Relaxed surfaces of NMo2 (I41/amd)

Miller indices refer to the conventional cell with roughly a = 4.2 Å, c = 8.0 Å. A slab's termination, or an adsorbate's site, needn't be the most stable one. Unless it was free, the lattice is the bulk crystal's, which may come from another functional.

A (100) slab (16 Mo and 8 N atoms), relaxed in RPBE with the first 12 atoms held:
24
Lattice="4.271 0 0 0 8.071 0 0 0 20.9864" pbc="T T F"
Mo 0 0.084 9.425
Mo 2.135 1.933 9.425
Mo 0 3.951 9.425
N 2.135 4.036 9.425
N 0 6.053 9.425
Mo 2.135 6.138 9.425
N 0 0 11.561
N 2.135 2.018 11.561
Mo 0 2.102 11.561
Mo 2.135 4.12 11.561
Mo 0 5.969 11.561
Mo 2.135 7.987 11.561
N 2.135 2.144 7.17
N 0 7.944 7.17
Mo 2.135 0.039 7.414
Mo 0 1.979 7.414
Mo 2.135 4.194 7.405
Mo 0 5.895 7.405
Mo 0 0.158 13.582
Mo 2.135 1.86 13.582
Mo 0 4.074 13.572
Mo 2.135 6.015 13.572
N 2.135 3.909 13.816
N 0 6.18 13.816

A (100) slab (16 Mo and 8 N atoms), relaxed in RPBE with the first 12 atoms held:
24
Lattice="4.271 0 0 0 8.071 0 0 0 20.9864" pbc="T T F"
N 2.135 2.144 5.92
N 0 7.944 5.92
Mo 2.135 0.039 6.164
Mo 0 1.979 6.164
Mo 2.135 4.194 6.155
Mo 0 5.895 6.155
Mo 0 0.084 8.175
Mo 2.135 1.933 8.175
Mo 0 3.951 8.175
N 2.135 4.036 8.175
N 0 6.053 8.175
Mo 2.135 6.138 8.175
N 0 0.036 10.331
N 2.135 1.982 10.331
Mo 0 2.218 10.316
Mo 2.135 7.871 10.316
Mo 2.135 4.098 10.39
Mo 0 5.991 10.39
Mo 0 0.172 12.336
Mo 2.135 1.845 12.336
Mo 0 4.066 12.378
Mo 2.135 6.023 12.378
N 2.135 3.903 12.612
N 0 6.186 12.612

A (100) slab with H added as an adsorbate (1 H, 32 Mo and 16 N atoms), relaxed in RPBE with the first 24 atoms held:
49
Lattice="-8.5419 0 0 -4.271 -8.071 0 0 0 20.9864" pbc="T T F"
N -10.677 -5.927 5.92
N -6.406 -5.927 5.92
N -8.542 -0.127 5.92
N -4.271 -0.127 5.92
Mo -10.677 -8.032 6.164
Mo -6.406 -8.032 6.164
Mo -8.542 -6.092 6.164
Mo -4.271 -6.092 6.164
Mo -6.406 -3.878 6.155
Mo -2.135 -3.878 6.155
Mo -8.542 -2.176 6.155
Mo -4.271 -2.176 6.155
Mo -8.542 -7.987 8.175
Mo -4.271 -7.987 8.175
Mo -10.677 -6.138 8.175
Mo -6.406 -6.138 8.175
Mo -8.542 -4.12 8.175
Mo -4.271 -4.12 8.175
N -6.406 -4.036 8.175
N -2.135 -4.036 8.175
N -8.542 -2.018 8.175
N -4.271 -2.018 8.175
Mo -6.406 -1.933 8.175
Mo -2.135 -1.933 8.175
N -8.546 -8.033 10.332
N -4.268 -8.008 10.334
N -10.68 -6.117 10.334
N -6.402 -6.091 10.332
Mo -8.543 -5.859 10.318
Mo -4.268 -5.843 10.309
Mo -6.409 -0.21 10.309
Mo -2.134 -0.194 10.318
Mo -6.41 -3.967 10.388
Mo -2.133 -3.992 10.404
Mo -8.545 -2.061 10.404
Mo -4.267 -2.086 10.388
Mo -4.278 -7.96 12.346
Mo -8.52 -7.88 12.34
Mo -10.67 -6.164 12.346
Mo -6.429 -6.244 12.34
Mo -8.537 -4.033 12.391
Mo -4.267 -3.973 12.366
Mo -6.411 -2.08 12.366
Mo -2.14 -2.021 12.391
N -6.393 -4.194 12.618
N -10.68 -4.121 12.619
N -8.54 -1.932 12.619
N -4.284 -1.859 12.618
H -11.745 -7.062 13.622

A (100) slab with H added as an adsorbate (1 H, 32 Mo and 16 N atoms), relaxed in RPBE with the first 24 atoms held:
49
Lattice="-8.5419 0 0 -4.271 -8.071 0 0 0 20.9864" pbc="T T F"
N -10.677 -5.927 5.92
N -6.406 -5.927 5.92
N -8.542 -0.127 5.92
N -4.271 -0.127 5.92
Mo -10.677 -8.032 6.164
Mo -6.406 -8.032 6.164
Mo -8.542 -6.092 6.164
Mo -4.271 -6.092 6.164
Mo -6.406 -3.878 6.155
Mo -2.135 -3.878 6.155
Mo -8.542 -2.176 6.155
Mo -4.271 -2.176 6.155
Mo -8.542 -7.987 8.175
Mo -4.271 -7.987 8.175
Mo -10.677 -6.138 8.175
Mo -6.406 -6.138 8.175
Mo -8.542 -4.12 8.175
Mo -4.271 -4.12 8.175
N -6.406 -4.036 8.175
N -2.135 -4.036 8.175
N -8.542 -2.018 8.175
N -4.271 -2.018 8.175
Mo -6.406 -1.933 8.175
Mo -2.135 -1.933 8.175
N -8.542 -8.026 10.341
N -4.271 -8.016 10.329
N -10.681 -6.104 10.33
N -6.403 -6.104 10.33
Mo -8.542 -5.852 10.34
Mo -4.271 -5.847 10.287
Mo -6.403 -0.207 10.312
Mo -2.139 -0.207 10.312
Mo -6.405 -3.981 10.394
Mo -2.137 -3.981 10.394
Mo -8.542 -2.077 10.396
Mo -4.271 -2.078 10.394
Mo -4.271 -7.958 12.333
Mo -10.704 -6.216 12.341
Mo -6.38 -6.216 12.341
Mo -8.542 -7.858 12.354
Mo -8.542 -4.045 12.392
Mo -4.271 -3.964 12.372
Mo -6.402 -2.044 12.381
Mo -2.14 -2.044 12.381
N -10.678 -4.155 12.613
N -6.406 -4.155 12.613
N -8.542 -1.93 12.603
N -4.271 -1.852 12.619
H -4.271 -6.288 13.226

A (100) slab with N added as an adsorbate (32 Mo and 17 N atoms), relaxed in RPBE with the first 24 atoms held:
49
Lattice="-8.5419 0 0 -4.271 -8.071 0 0 0 20.9864" pbc="T T F"
N -10.677 -5.927 5.92
N -6.406 -5.927 5.92
N -8.542 -0.127 5.92
N -4.271 -0.127 5.92
Mo -10.677 -8.032 6.164
Mo -6.406 -8.032 6.164
Mo -8.542 -6.092 6.164
Mo -4.271 -6.092 6.164
Mo -6.406 -3.878 6.155
Mo -2.135 -3.878 6.155
Mo -8.542 -2.176 6.155
Mo -4.271 -2.176 6.155
Mo -8.542 -7.987 8.175
Mo -4.271 -7.987 8.175
Mo -10.677 -6.138 8.175
Mo -6.406 -6.138 8.175
Mo -8.542 -4.12 8.175
Mo -4.271 -4.12 8.175
N -6.406 -4.036 8.175
N -2.135 -4.036 8.175
N -8.542 -2.018 8.175
N -4.271 -2.018 8.175
Mo -6.406 -1.933 8.175
Mo -2.135 -1.933 8.175
N -8.554 -8.044 10.345
N -4.261 -8.044 10.344
N -10.679 -6.164 10.332
N -6.408 -6.079 10.298
Mo -8.543 -5.882 10.323
Mo -4.274 -5.882 10.324
Mo -6.408 -0.238 10.294
Mo -2.137 -0.177 10.291
Mo -10.679 -4.054 10.398
Mo -6.408 -3.959 10.384
Mo -8.565 -2.097 10.397
Mo -4.251 -2.098 10.396
Mo -6.406 -6.178 12.331
Mo -10.68 -6.144 12.318
Mo -8.364 -7.921 12.367
Mo -4.449 -7.926 12.365
Mo -8.563 -4.006 12.371
Mo -4.253 -4.003 12.372
Mo -6.408 -2.053 12.359
Mo -2.137 -1.906 12.44
N -6.407 -4.154 12.607
N -10.679 -4.082 12.635
N -8.496 -1.924 12.603
N -4.32 -1.921 12.603
N -6.406 -8.031 13.282

A (100) slab with N added as an adsorbate (32 Mo and 17 N atoms), relaxed in RPBE with the first 24 atoms held:
49
Lattice="-8.5419 0 0 -4.271 -8.071 0 0 0 20.9864" pbc="T T F"
N -10.677 -5.927 5.92
N -6.406 -5.927 5.92
N -8.542 -0.127 5.92
N -4.271 -0.127 5.92
Mo -10.677 -8.032 6.164
Mo -6.406 -8.032 6.164
Mo -8.542 -6.092 6.164
Mo -4.271 -6.092 6.164
Mo -6.406 -3.878 6.155
Mo -2.135 -3.878 6.155
Mo -8.542 -2.176 6.155
Mo -4.271 -2.176 6.155
Mo -8.542 -7.987 8.175
Mo -4.271 -7.987 8.175
Mo -10.677 -6.138 8.175
Mo -6.406 -6.138 8.175
Mo -8.542 -4.12 8.175
Mo -4.271 -4.12 8.175
N -6.406 -4.036 8.175
N -2.135 -4.036 8.175
N -8.542 -2.018 8.175
N -4.271 -2.018 8.175
Mo -6.406 -1.933 8.175
Mo -2.135 -1.933 8.175
N -8.529 -8.01 10.324
N -4.261 -8.027 10.331
N -10.691 -6.115 10.325
N -6.417 -6.097 10.331
Mo -4.283 -5.873 10.285
Mo -8.537 -5.841 10.324
Mo -6.412 -0.212 10.326
Mo -2.123 -0.179 10.285
Mo -6.399 -3.962 10.394
Mo -2.156 -3.982 10.372
Mo -8.549 -2.091 10.394
Mo -4.251 -2.072 10.372
Mo -8.603 -7.868 12.334
Mo -10.618 -6.257 12.335
Mo -4.275 -3.944 12.329
Mo -2.132 -2.111 12.329
Mo -4.293 -7.985 12.433
Mo -6.381 -6.14 12.435
Mo -8.548 -4.085 12.375
Mo -6.4 -1.966 12.376
N -10.709 -4.211 12.62
N -6.416 -4.076 12.573
N -8.533 -1.976 12.574
N -4.238 -1.843 12.622
N -5.336 -7.058 13.705

A (100) slab (32 Mo and 16 N atoms), relaxed in RPBE with the first 24 atoms held:
48
Lattice="-8.5419 0 0 -4.271 -8.071 0 0 0 20.9864" pbc="T T F"
N -10.677 -5.927 5.92
N -6.406 -5.927 5.92
N -8.542 -0.127 5.92
N -4.271 -0.127 5.92
Mo -10.677 -8.032 6.164
Mo -6.406 -8.032 6.164
Mo -8.542 -6.092 6.164
Mo -4.271 -6.092 6.164
Mo -6.406 -3.878 6.155
Mo -2.135 -3.878 6.155
Mo -8.542 -2.176 6.155
Mo -4.271 -2.176 6.155
Mo -8.542 -7.987 8.175
Mo -4.271 -7.987 8.175
Mo -10.677 -6.138 8.175
Mo -6.406 -6.138 8.175
Mo -8.542 -4.12 8.175
Mo -4.271 -4.12 8.175
N -6.406 -4.036 8.175
N -2.135 -4.036 8.175
N -8.542 -2.018 8.175
N -4.271 -2.018 8.175
Mo -6.406 -1.933 8.175
Mo -2.135 -1.933 8.175
N -8.543 -8.033 10.33
N -4.272 -8.033 10.33
N -10.678 -6.094 10.328
N -6.407 -6.093 10.329
Mo -8.542 -5.85 10.317
Mo -4.272 -5.85 10.318
Mo -6.407 -0.204 10.317
Mo -2.136 -0.204 10.317
Mo -6.408 -3.978 10.39
Mo -2.136 -3.976 10.389
Mo -8.542 -2.079 10.39
Mo -4.273 -2.08 10.391
Mo -8.545 -7.899 12.336
Mo -4.269 -7.899 12.336
Mo -10.678 -6.225 12.335
Mo -6.407 -6.223 12.335
Mo -8.544 -4.003 12.381
Mo -4.271 -4.003 12.381
Mo -6.407 -2.053 12.379
Mo -2.136 -2.05 12.379
N -10.678 -4.17 12.615
N -6.407 -4.172 12.616
N -8.543 -1.882 12.615
N -4.271 -1.882 12.614
